Relaxed structures from a DFT study of H at the coincidence interface of Rh(111) with bcc Ta(110)

They can include metastable forms and reference structures, such as a clean host or a free molecule. Learned potentials proposed many of the starting structures, and made any amorphous part.

A periodic cell (HRh84Ta40), relaxed in r2SCAN with the first 22 atoms held:
125
Lattice="-4.0309 6.9817 0 -6.7181 -6.9817 0 -1.6862 0.5122 24.852" pbc="T T T"
Ta -6.962 -2.056 20.617
Ta -7.423 0.761 20.642
Ta -2.049 0.761 20.642
Ta -5.618 4.926 20.617
Ta -9.33 -3.496 20.652
Ta -9.821 -0.754 20.651
Ta -4.446 -0.754 20.651
Ta -10.343 2.073 20.652
Ta -4.969 2.073 20.652
Ta -7.986 3.486 20.652
Rh -5.959 -2.443 22.842
Rh -4.616 4.539 22.842
Rh -7.479 -4.71 22.873
Rh -8.701 -2.368 22.888
Rh -7.414 -0.171 22.936
Rh -8.74 2.199 22.877
Rh -3.366 2.199 22.877
Rh -6.136 2.272 22.873
Rh -7.358 4.614 22.888
Rh -6.07 6.811 22.936
Rh -10.134 -0.016 22.974
Rh -4.759 -0.016 22.974
Rh -7.073 -6.046 0.291
Rh -8.386 -3.718 0.293
Rh -5.71 -3.692 0.267
Rh -9.749 -1.389 0.296
Rh -7.093 -1.357 0.31
Rh -4.374 -1.388 0.297
Rh -1.718 -1.357 0.31
Rh -5.729 0.935 0.292
Rh -8.431 0.984 0.311
Rh -3.057 0.985 0.312
Rh -7.043 3.264 0.293
Rh -4.367 3.29 0.268
Rh -7.067 -4.473 2.474
Rh -8.418 -2.15 2.481
Rh -5.732 -2.148 2.482
Rh -3.042 -2.15 2.482
Rh -9.766 0.179 2.479
Rh -7.079 0.185 2.482
Rh -4.39 0.179 2.48
Rh -1.704 0.185 2.482
Rh -8.414 2.519 2.477
Rh -5.723 2.508 2.476
Rh -3.04 2.519 2.478
Rh -4.388 4.834 2.482
Rh -5.735 -5.246 4.658
Rh -7.079 -2.922 4.672
Rh -4.39 -2.923 4.673
Rh -8.421 -0.594 4.668
Rh -5.734 -0.593 4.668
Rh -3.046 -0.593 4.67
Rh -7.077 1.736 4.668
Rh -4.389 1.737 4.665
Rh -1.701 1.737 4.666
Rh -5.735 4.059 4.673
Rh -3.047 4.059 4.675
Rh -4.39 6.389 4.67
Rh -7.083 -6.019 6.858
Rh -8.432 -3.695 6.865
Rh -5.741 -3.709 6.857
Rh -9.763 -1.365 6.86
Rh -7.078 -1.371 6.854
Rh -4.388 -1.366 6.855
Rh -8.429 0.964 6.853
Rh -5.74 0.966 6.854
Rh -3.047 0.963 6.855
Rh -7.087 3.287 6.864
Rh -4.396 3.277 6.863
Rh -5.73 5.611 6.858
Rh -7.109 -4.452 9.049
Rh -5.722 -2.175 9.014
Rh -3.046 -2.124 9.045
Rh -9.787 0.202 9.044
Rh -7.072 0.178 9.018
Rh -4.405 0.207 9.024
Rh -1.694 0.172 9.036
Rh -4.376 4.811 9.029
Rh -8.422 -2.123 9.051
Rh -8.446 2.508 9.075
Rh -5.765 2.531 9.051
Rh -3.068 2.506 9.076
Rh -5.756 -0.631 11.146
Rh -4.377 6.324 11.225
Rh -4.318 -2.962 11.31
Rh -7.094 -2.884 11.32
Rh -8.438 -0.508 11.259
Rh -3.053 -0.505 11.255
Rh -7.132 1.687 11.317
Rh -1.756 1.69 11.316
Rh -2.976 4.037 11.322
Rh -5.74 4.106 11.323
Rh -9.874 1.762 11.369
Rh -4.498 1.772 11.375
H -4.657 -1.205 12.437
Ta -7.803 -4.161 13.549
Ta -6.446 2.812 13.548
Ta -5.442 -2.76 13.568
Ta -8.35 -1.434 13.557
Ta -2.933 -1.441 13.583
Ta -11.312 0.087 13.556
Ta -5.958 0.083 13.556
Ta -8.819 1.386 13.588
Ta -3.443 1.385 13.588
Ta -4.093 4.236 13.554
Ta -6.324 -4.874 15.946
Ta -9.308 -3.472 15.925
Ta -6.883 -2.085 15.929
Ta -9.833 -0.683 15.92
Ta -4.46 -0.681 15.932
Ta -7.404 0.715 15.938
Ta -2.028 0.71 15.934
Ta -4.977 2.104 15.946
Ta -7.964 3.511 15.927
Ta -5.53 4.892 15.936
Ta -7.812 -4.185 18.282
Ta -5.425 -2.783 18.262
Ta -8.372 -1.386 18.273
Ta -2.998 -1.387 18.275
Ta -11.311 0.009 18.288
Ta -5.937 0.007 18.291
Ta -8.893 1.413 18.282
Ta -3.519 1.412 18.282
Ta -6.467 2.796 18.283
Ta -4.079 4.2 18.262

A periodic cell (HRh84Ta40), relaxed in r2SCAN with the first 22 atoms held:
125
Lattice="-4.0309 6.9817 0 -6.7181 -6.9817 0 -1.6862 0.5122 24.852" pbc="T T T"
Ta -6.962 -2.056 20.617
Ta -7.423 0.761 20.642
Ta -2.049 0.761 20.642
Ta -5.618 4.926 20.617
Ta -9.33 -3.496 20.652
Ta -9.821 -0.754 20.651
Ta -4.446 -0.754 20.651
Ta -10.343 2.073 20.652
Ta -4.969 2.073 20.652
Ta -7.986 3.486 20.652
Rh -5.959 -2.443 22.842
Rh -4.616 4.539 22.842
Rh -7.479 -4.71 22.873
Rh -8.701 -2.368 22.888
Rh -7.414 -0.171 22.936
Rh -8.74 2.199 22.877
Rh -3.366 2.199 22.877
Rh -6.136 2.272 22.873
Rh -7.358 4.614 22.888
Rh -6.07 6.811 22.936
Rh -10.134 -0.016 22.974
Rh -4.759 -0.016 22.974
Rh -7.069 -6.04 0.292
Rh -8.383 -3.712 0.293
Rh -5.707 -3.686 0.268
Rh -9.745 -1.382 0.296
Rh -7.089 -1.351 0.309
Rh -4.371 -1.382 0.297
Rh -1.715 -1.351 0.309
Rh -5.726 0.941 0.292
Rh -8.427 0.991 0.311
Rh -3.053 0.991 0.311
Rh -7.039 3.27 0.293
Rh -4.363 3.295 0.268
Rh -7.061 -4.463 2.475
Rh -8.412 -2.14 2.48
Rh -5.726 -2.137 2.482
Rh -3.036 -2.14 2.482
Rh -9.759 0.19 2.48
Rh -7.073 0.195 2.48
Rh -4.384 0.19 2.48
Rh -1.699 0.195 2.481
Rh -8.408 2.529 2.478
Rh -5.716 2.518 2.476
Rh -3.034 2.529 2.479
Rh -4.382 4.844 2.48
Rh -5.725 -5.231 4.664
Rh -7.071 -2.909 4.671
Rh -4.381 -2.908 4.673
Rh -8.413 -0.579 4.665
Rh -5.726 -0.578 4.67
Rh -3.037 -0.578 4.668
Rh -7.067 1.749 4.667
Rh -4.381 1.75 4.666
Rh -1.693 1.75 4.668
Rh -5.726 4.073 4.672
Rh -3.038 4.073 4.673
Rh -4.38 6.404 4.667
Rh -7.07 -6 6.859
Rh -8.422 -3.677 6.865
Rh -5.732 -3.686 6.857
Rh -7.067 -1.351 6.852
Rh -9.752 -1.347 6.857
Rh -4.377 -1.345 6.856
Rh -8.413 0.978 6.856
Rh -5.726 0.981 6.858
Rh -3.037 0.98 6.86
Rh -7.075 3.305 6.861
Rh -4.385 3.295 6.862
Rh -5.717 5.631 6.851
Rh -8.412 -2.101 9.043
Rh -5.715 -2.145 9.018
Rh -3.027 -2.097 9.034
Rh -9.766 0.227 9.047
Rh -7.054 0.195 9.032
Rh -4.391 0.226 9.046
Rh -1.675 0.193 9.031
Rh -4.367 4.834 9.03
Rh -7.099 -4.429 9.052
Rh -8.43 2.527 9.051
Rh -3.056 2.528 9.075
Rh -5.754 2.553 9.052
Rh -4.33 -2.872 11.231
Rh -5.7 -0.623 11.211
Rh -4.344 6.349 11.213
Rh -9.688 -2.921 11.314
Rh -7.082 -2.849 11.323
Rh -8.413 -0.494 11.269
Rh -3.033 -0.479 11.269
Rh -7.122 1.706 11.288
Rh -1.752 1.713 11.306
Rh -5.732 4.135 11.336
Rh -9.872 1.781 11.375
Rh -4.488 1.8 11.379
H -8.212 2.878 12.487
Ta -7.811 -4.192 13.548
Ta -5.462 -2.777 13.551
Ta -8.369 -1.48 13.557
Ta -3.003 -1.467 13.556
Ta -11.38 0.046 13.554
Ta -5.978 0.045 13.555
Ta -8.861 1.304 13.617
Ta -3.472 1.358 13.59
Ta -6.456 2.778 13.574
Ta -4.115 4.21 13.551
Ta -9.325 -3.494 15.921
Ta -6.9 -2.112 15.928
Ta -9.86 -0.71 15.917
Ta -4.482 -0.709 15.917
Ta -7.421 0.688 15.942
Ta -2.051 0.689 15.936
Ta -7.982 3.488 15.935
Ta -5.561 4.873 15.924
Ta -6.342 -4.901 15.953
Ta -4.993 2.085 15.953
Ta -7.821 -4.196 18.282
Ta -5.432 -2.795 18.262
Ta -8.382 -1.399 18.273
Ta -3.008 -1.398 18.273
Ta -11.322 -0.004 18.289
Ta -5.946 -0.006 18.29
Ta -8.905 1.4 18.285
Ta -3.529 1.403 18.282
Ta -6.477 2.786 18.285
Ta -4.089 4.19 18.259

A periodic cell (HRh84Ta40), relaxed in r2SCAN with the first 22 atoms held:
125
Lattice="-4.0309 6.9817 0 -6.7181 -6.9817 0 -1.6862 0.5122 24.852" pbc="T T T"
Ta -6.962 -2.056 20.617
Ta -7.423 0.761 20.642
Ta -2.049 0.761 20.642
Ta -5.618 4.926 20.617
Ta -9.33 -3.496 20.652
Ta -9.821 -0.754 20.651
Ta -4.446 -0.754 20.651
Ta -10.343 2.073 20.652
Ta -4.969 2.073 20.652
Ta -7.986 3.486 20.652
Rh -5.959 -2.443 22.842
Rh -4.616 4.539 22.842
Rh -7.479 -4.71 22.873
Rh -8.701 -2.368 22.888
Rh -7.414 -0.171 22.936
Rh -8.74 2.199 22.877
Rh -3.366 2.199 22.877
Rh -6.136 2.272 22.873
Rh -7.358 4.614 22.888
Rh -6.07 6.811 22.936
Rh -10.134 -0.016 22.974
Rh -4.759 -0.016 22.974
Rh -7.062 -6.052 0.292
Rh -8.376 -3.724 0.291
Rh -5.699 -3.697 0.267
Rh -9.739 -1.394 0.295
Rh -7.082 -1.362 0.31
Rh -4.364 -1.394 0.296
Rh -1.708 -1.362 0.309
Rh -5.719 0.93 0.292
Rh -8.42 0.979 0.313
Rh -3.045 0.978 0.314
Rh -7.032 3.259 0.292
Rh -4.356 3.284 0.266
Rh -7.048 -4.483 2.475
Rh -8.4 -2.159 2.479
Rh -5.715 -2.157 2.482
Rh -3.025 -2.159 2.482
Rh -9.747 0.169 2.481
Rh -7.061 0.176 2.483
Rh -4.373 0.169 2.481
Rh -1.688 0.176 2.482
Rh -8.396 2.509 2.479
Rh -5.705 2.499 2.475
Rh -3.022 2.509 2.478
Rh -4.371 4.825 2.478
Rh -5.709 -5.258 4.665
Rh -7.055 -2.935 4.67
Rh -4.366 -2.934 4.673
Rh -8.397 -0.607 4.671
Rh -5.71 -0.606 4.67
Rh -3.021 -0.606 4.672
Rh -7.052 1.724 4.668
Rh -4.366 1.723 4.666
Rh -1.678 1.723 4.667
Rh -5.709 4.048 4.669
Rh -3.025 4.045 4.665
Rh -4.367 6.376 4.669
Rh -7.052 -6.037 6.855
Rh -8.405 -3.71 6.858
Rh -5.711 -3.719 6.856
Rh -9.733 -1.386 6.856
Rh -7.045 -1.387 6.858
Rh -4.359 -1.38 6.861
Rh -8.392 0.944 6.855
Rh -5.707 0.948 6.858
Rh -3.018 0.945 6.86
Rh -7.056 3.273 6.86
Rh -4.366 3.262 6.86
Rh -5.702 5.594 6.86
Rh -7.081 -4.468 9.03
Rh -5.685 -2.188 9.03
Rh -7.023 0.15 9.029
Rh -9.742 0.173 9.035
Rh -4.371 0.184 9.046
Rh -1.652 0.15 9.036
Rh -5.73 2.515 9.046
Rh -4.343 4.791 9.029
Rh -8.387 -2.149 9.051
Rh -3.015 -2.141 9.052
Rh -8.401 2.492 9.055
Rh -3.034 2.487 9.075
Rh -5.662 -0.674 11.234
Rh -9.814 1.697 11.221
Rh -4.321 6.292 11.238
Rh -9.652 -2.977 11.347
Rh -4.28 -2.96 11.341
Rh -7.052 -2.89 11.306
Rh -8.377 -0.537 11.251
Rh -3.011 -0.53 11.254
Rh -7.089 1.674 11.305
Rh -4.463 1.746 11.344
Rh -1.721 1.669 11.319
Rh -5.71 4.085 11.324
H -6.079 -4.322 12.669
Ta -6.487 2.835 13.548
Ta -7.861 -4.121 13.575
Ta -5.451 -2.679 13.582
Ta -8.39 -1.408 13.564
Ta -2.978 -1.418 13.564
Ta -11.361 0.095 13.552
Ta -5.989 0.105 13.55
Ta -8.842 1.392 13.573
Ta -3.477 1.389 13.581
Ta -4.12 4.244 13.554
Ta -9.337 -3.457 15.934
Ta -6.904 -2.074 15.931
Ta -9.86 -0.664 15.921
Ta -4.481 -0.667 15.917
Ta -7.426 0.727 15.936
Ta -2.048 0.725 15.932
Ta -5.002 2.118 15.943
Ta -7.984 3.526 15.933
Ta -5.556 4.906 15.928
Ta -6.344 -4.861 15.959
Ta -7.822 -4.179 18.284
Ta -5.432 -2.774 18.264
Ta -8.383 -1.377 18.275
Ta -3.007 -1.379 18.274
Ta -11.322 0.015 18.288
Ta -5.948 0.015 18.288
Ta -8.904 1.421 18.284
Ta -3.53 1.417 18.28
Ta -6.479 2.802 18.283
Ta -4.09 4.205 18.261

A periodic cell (HRh84Ta40), relaxed in r2SCAN with the first 22 atoms held:
125
Lattice="-4.0309 6.9817 0 -6.7181 -6.9817 0 -1.6862 0.5122 24.852" pbc="T T T"
Ta -6.962 -2.056 20.617
Ta -7.423 0.761 20.642
Ta -2.049 0.761 20.642
Ta -5.618 4.926 20.617
Ta -9.33 -3.496 20.652
Ta -9.821 -0.754 20.651
Ta -4.446 -0.754 20.651
Ta -10.343 2.073 20.652
Ta -4.969 2.073 20.652
Ta -7.986 3.486 20.652
Rh -5.959 -2.443 22.842
Rh -4.616 4.539 22.842
Rh -7.479 -4.71 22.873
Rh -8.701 -2.368 22.888
Rh -7.414 -0.171 22.936
Rh -8.74 2.199 22.877
Rh -3.366 2.199 22.877
Rh -6.136 2.272 22.873
Rh -7.358 4.614 22.888
Rh -6.07 6.811 22.936
Rh -10.134 -0.016 22.974
Rh -4.759 -0.016 22.974
Rh -7.069 -6.041 0.292
Rh -8.382 -3.712 0.293
Rh -5.706 -3.687 0.268
Rh -9.745 -1.382 0.297
Rh -7.089 -1.351 0.309
Rh -4.37 -1.382 0.296
Rh -1.714 -1.351 0.309
Rh -5.725 0.941 0.292
Rh -8.427 0.99 0.311
Rh -3.052 0.99 0.311
Rh -7.039 3.27 0.293
Rh -4.363 3.295 0.268
Rh -7.06 -4.464 2.476
Rh -8.411 -2.14 2.482
Rh -5.725 -2.138 2.48
Rh -3.037 -2.141 2.48
Rh -9.759 0.189 2.481
Rh -7.073 0.195 2.481
Rh -4.385 0.189 2.48
Rh -1.698 0.195 2.48
Rh -8.408 2.528 2.479
Rh -5.717 2.518 2.476
Rh -3.033 2.528 2.478
Rh -4.382 4.844 2.482
Rh -5.725 -5.233 4.666
Rh -7.07 -2.909 4.672
Rh -4.381 -2.909 4.673
Rh -8.411 -0.579 4.668
Rh -5.724 -0.579 4.667
Rh -3.038 -0.58 4.665
Rh -7.067 1.749 4.668
Rh -4.382 1.75 4.664
Rh -1.693 1.749 4.667
Rh -5.727 4.072 4.671
Rh -3.038 4.073 4.673
Rh -4.382 6.403 4.67
Rh -7.07 -6.001 6.858
Rh -8.419 -3.677 6.861
Rh -5.729 -3.688 6.862
Rh -7.061 -1.351 6.851
Rh -9.752 -1.346 6.856
Rh -4.378 -1.348 6.857
Rh -8.412 0.979 6.86
Rh -5.727 0.981 6.859
Rh -3.039 0.977 6.856
Rh -7.079 3.304 6.865
Rh -4.388 3.295 6.857
Rh -5.724 5.63 6.852
Rh -8.402 -2.098 9.034
Rh -5.711 -2.149 9.03
Rh -3.038 -2.102 9.043
Rh -9.766 0.225 9.046
Rh -7.05 0.192 9.031
Rh -4.391 0.226 9.047
Rh -1.679 0.194 9.032
Rh -4.372 4.835 9.018
Rh -7.098 -4.43 9.052
Rh -8.431 2.526 9.075
Rh -3.056 2.526 9.051
Rh -5.756 2.551 9.052
Rh -9.705 -2.874 11.232
Rh -5.688 -0.634 11.213
Rh -4.357 6.357 11.21
Rh -4.314 -2.922 11.315
Rh -7.076 -2.847 11.336
Rh -8.408 -0.48 11.269
Rh -3.039 -0.495 11.27
Rh -7.128 1.712 11.306
Rh -1.749 1.705 11.289
Rh -5.739 4.131 11.324
Rh -9.863 1.799 11.379
Rh -4.498 1.78 11.374
H -2.837 2.884 12.497
Ta -6.467 2.79 13.548
Ta -7.799 -4.204 13.573
Ta -5.458 -2.771 13.552
Ta -8.377 -1.466 13.556
Ta -2.994 -1.48 13.557
Ta -11.353 0.045 13.555
Ta -6.006 0.046 13.553
Ta -3.487 1.306 13.616
Ta -8.846 1.358 13.59
Ta -4.118 4.206 13.552
Ta -9.325 -3.493 15.935
Ta -6.904 -2.108 15.924
Ta -9.857 -0.708 15.917
Ta -4.485 -0.709 15.917
Ta -7.425 0.69 15.936
Ta -2.046 0.689 15.942
Ta -7.981 3.488 15.921
Ta -5.556 4.87 15.928
Ta -6.336 -4.896 15.953
Ta -4.999 2.082 15.953
Ta -7.821 -4.195 18.285
Ta -5.432 -2.791 18.259
Ta -8.383 -1.397 18.273
Ta -3.008 -1.399 18.273
Ta -11.32 -0.005 18.29
Ta -5.947 -0.004 18.289
Ta -8.903 1.403 18.282
Ta -3.53 1.4 18.284
Ta -6.477 2.786 18.282
Ta -4.088 4.187 18.262

A periodic cell (HRh84Ta40), relaxed in r2SCAN with the first 22 atoms held:
125
Lattice="-4.0309 6.9817 0 -6.7181 -6.9817 0 -1.6862 0.5122 24.852" pbc="T T T"
Ta -6.962 -2.056 20.617
Ta -7.423 0.761 20.642
Ta -2.049 0.761 20.642
Ta -5.618 4.926 20.617
Ta -9.33 -3.496 20.652
Ta -9.821 -0.754 20.651
Ta -4.446 -0.754 20.651
Ta -10.343 2.073 20.652
Ta -4.969 2.073 20.652
Ta -7.986 3.486 20.652
Rh -5.959 -2.443 22.842
Rh -4.616 4.539 22.842
Rh -7.479 -4.71 22.873
Rh -8.701 -2.368 22.888
Rh -7.414 -0.171 22.936
Rh -8.74 2.199 22.877
Rh -3.366 2.199 22.877
Rh -6.136 2.272 22.873
Rh -7.358 4.614 22.888
Rh -6.07 6.811 22.936
Rh -10.134 -0.016 22.974
Rh -4.759 -0.016 22.974
Rh -7.068 -6.046 0.292
Rh -8.382 -3.717 0.292
Rh -5.706 -3.691 0.268
Rh -9.744 -1.387 0.296
Rh -7.088 -1.356 0.309
Rh -4.37 -1.388 0.296
Rh -1.714 -1.356 0.309
Rh -5.725 0.936 0.292
Rh -8.426 0.985 0.312
Rh -3.052 0.985 0.312
Rh -7.038 3.265 0.293
Rh -4.362 3.291 0.267
Rh -7.059 -4.473 2.474
Rh -8.41 -2.149 2.48
Rh -5.724 -2.147 2.481
Rh -3.035 -2.149 2.482
Rh -9.757 0.18 2.48
Rh -7.071 0.186 2.482
Rh -4.383 0.18 2.481
Rh -1.697 0.186 2.482
Rh -8.406 2.52 2.478
Rh -5.714 2.509 2.475
Rh -3.032 2.519 2.477
Rh -4.38 4.836 2.48
Rh -5.724 -5.243 4.664
Rh -7.068 -2.921 4.67
Rh -4.379 -2.92 4.672
Rh -8.41 -0.593 4.668
Rh -5.723 -0.592 4.669
Rh -3.035 -0.592 4.67
Rh -7.064 1.738 4.665
Rh -4.378 1.738 4.665
Rh -1.692 1.737 4.666
Rh -5.723 4.061 4.67
Rh -3.036 4.06 4.673
Rh -4.38 6.39 4.669
Rh -8.409 0.963 6.846
Rh -7.069 -6.014 6.856
Rh -8.419 -3.695 6.861
Rh -5.729 -3.702 6.857
Rh -9.749 -1.366 6.856
Rh -7.063 -1.37 6.855
Rh -4.375 -1.364 6.859
Rh -5.724 0.965 6.857
Rh -3.037 0.962 6.858
Rh -7.07 3.29 6.857
Rh -4.381 3.279 6.859
Rh -5.717 5.613 6.857
Rh -7.104 -4.443 9.05
Rh -5.712 -2.164 9.031
Rh -8.408 -2.133 9.047
Rh -9.791 0.18 9.032
Rh -7.032 0.159 9.026
Rh -4.391 0.206 9.045
Rh -1.677 0.175 9.032
Rh -5.739 2.537 9.045
Rh -8.419 2.55 9.05
Rh -4.362 4.811 9.032
Rh -3.029 -2.12 9.051
Rh -3.053 2.505 9.078
H -8.588 1.104 10.128
Rh -5.683 -0.658 11.227
Rh -4.364 6.316 11.229
Rh -7.076 -2.868 11.331
Rh -4.304 -2.931 11.332
Rh -8.409 -0.539 11.286
Rh -3.036 -0.509 11.258
Rh -7.099 1.693 11.341
Rh -1.746 1.688 11.314
Rh -2.963 4.035 11.329
Rh -5.732 4.098 11.327
Rh -9.883 1.78 11.415
Rh -4.482 1.762 11.361
Ta -7.81 -4.165 13.556
Ta -5.451 -2.75 13.556
Ta -8.362 -1.444 13.582
Ta -2.99 -1.433 13.557
Ta -11.337 0.082 13.555
Ta -5.969 0.08 13.556
Ta -8.825 1.377 13.609
Ta -3.459 1.384 13.585
Ta -6.462 2.825 13.563
Ta -4.109 4.239 13.554
Ta -9.319 -3.473 15.926
Ta -6.89 -2.09 15.931
Ta -9.849 -0.683 15.923
Ta -4.473 -0.683 15.915
Ta -7.409 0.71 15.942
Ta -2.04 0.711 15.932
Ta -4.987 2.108 15.946
Ta -7.976 3.509 15.927
Ta -5.551 4.895 15.924
Ta -6.333 -4.876 15.951
Ta -7.817 -4.186 18.284
Ta -5.428 -2.783 18.263
Ta -8.378 -1.387 18.275
Ta -3.004 -1.386 18.271
Ta -11.318 0.007 18.288
Ta -5.941 0.007 18.29
Ta -8.899 1.412 18.284
Ta -3.524 1.413 18.281
Ta -6.473 2.797 18.283
Ta -4.085 4.2 18.261

A periodic cell (HRh84Ta40), relaxed in r2SCAN with the first 22 atoms held:
125
Lattice="-4.0309 6.9817 0 -6.7181 -6.9817 0 -1.6862 0.5122 24.852" pbc="T T T"
Ta -6.962 -2.056 20.617
Ta -7.423 0.761 20.642
Ta -2.049 0.761 20.642
Ta -5.618 4.926 20.617
Ta -9.33 -3.496 20.652
Ta -9.821 -0.754 20.651
Ta -4.446 -0.754 20.651
Ta -10.343 2.073 20.652
Ta -4.969 2.073 20.652
Ta -7.986 3.486 20.652
Rh -5.959 -2.443 22.842
Rh -4.616 4.539 22.842
Rh -7.479 -4.71 22.873
Rh -8.701 -2.368 22.888
Rh -7.414 -0.171 22.936
Rh -8.74 2.199 22.877
Rh -3.366 2.199 22.877
Rh -6.136 2.272 22.873
Rh -7.358 4.614 22.888
Rh -6.07 6.811 22.936
Rh -10.134 -0.016 22.974
Rh -4.759 -0.016 22.974
Rh -7.065 -6.045 0.292
Rh -8.378 -3.716 0.292
Rh -5.702 -3.69 0.266
Rh -9.742 -1.387 0.296
Rh -7.086 -1.355 0.31
Rh -4.367 -1.387 0.297
Rh -1.711 -1.355 0.311
Rh -5.721 0.937 0.292
Rh -8.423 0.986 0.311
Rh -3.048 0.986 0.313
Rh -7.035 3.265 0.293
Rh -4.359 3.291 0.268
Rh -7.053 -4.471 2.474
Rh -8.405 -2.148 2.482
Rh -5.719 -2.145 2.481
Rh -3.029 -2.147 2.482
Rh -9.752 0.182 2.48
Rh -7.067 0.187 2.482
Rh -4.377 0.182 2.481
Rh -1.691 0.188 2.482
Rh -8.402 2.522 2.477
Rh -5.71 2.511 2.475
Rh -3.027 2.521 2.479
Rh -4.375 4.837 2.482
Rh -5.715 -5.241 4.66
Rh -7.061 -2.918 4.67
Rh -4.373 -2.918 4.673
Rh -8.403 -0.59 4.672
Rh -5.716 -0.589 4.67
Rh -3.028 -0.589 4.67
Rh -7.059 1.739 4.663
Rh -4.372 1.74 4.666
Rh -1.683 1.74 4.668
Rh -5.717 4.063 4.672
Rh -3.029 4.063 4.674
Rh -4.372 6.392 4.671
Rh -7.055 -6.013 6.854
Rh -8.409 -3.69 6.865
Rh -5.719 -3.701 6.858
Rh -9.741 -1.361 6.862
Rh -7.054 -1.369 6.858
Rh -4.367 -1.363 6.857
Rh -8.401 0.967 6.857
Rh -5.717 0.969 6.852
Rh -3.023 0.968 6.856
Rh -7.066 3.291 6.86
Rh -4.374 3.282 6.862
Rh -5.708 5.615 6.857
Rh -7.083 -4.445 9.047
Rh -5.696 -2.167 9.028
Rh -3.024 -2.121 9.041
Rh -9.749 0.207 9.046
Rh -7.034 0.175 9.028
Rh -4.378 0.211 9.024
Rh -1.656 0.178 9.028
Rh -5.744 2.535 9.045
Rh -4.353 4.816 9.032
Rh -8.397 -2.117 9.052
Rh -8.419 2.511 9.07
Rh -3.043 2.513 9.077
Rh -5.685 -0.646 11.202
Rh -2.996 -0.518 11.205
Rh -4.32 6.332 11.222
Rh -9.668 -2.938 11.33
Rh -7.065 -2.871 11.329
Rh -4.293 -2.946 11.335
Rh -8.387 -0.501 11.27
Rh -7.108 1.699 11.302
Rh -1.724 1.702 11.307
Rh -4.466 1.8 11.339
Rh -5.721 4.116 11.334
Rh -9.844 1.776 11.355
H -4.26 -0.207 12.469
Ta -11.361 0.071 13.548
Ta -6.483 2.807 13.547
Ta -7.819 -4.168 13.55
Ta -5.463 -2.761 13.556
Ta -2.99 -1.455 13.576
Ta -8.393 -1.446 13.562
Ta -6.02 0.068 13.568
Ta -8.856 1.375 13.587
Ta -3.471 1.384 13.587
Ta -4.124 4.224 13.555
Ta -6.348 -4.881 15.947
Ta -9.331 -3.478 15.923
Ta -6.907 -2.093 15.926
Ta -9.866 -0.689 15.921
Ta -4.488 -0.696 15.936
Ta -7.435 0.706 15.942
Ta -2.055 0.703 15.934
Ta -4.999 2.095 15.945
Ta -7.988 3.502 15.926
Ta -5.559 4.882 15.932
Ta -7.824 -4.189 18.282
Ta -5.436 -2.786 18.262
Ta -8.385 -1.391 18.273
Ta -3.01 -1.39 18.276
Ta -11.325 0.004 18.289
Ta -5.948 0.003 18.291
Ta -8.907 1.409 18.283
Ta -3.53 1.409 18.282
Ta -6.48 2.792 18.283
Ta -4.092 4.196 18.261
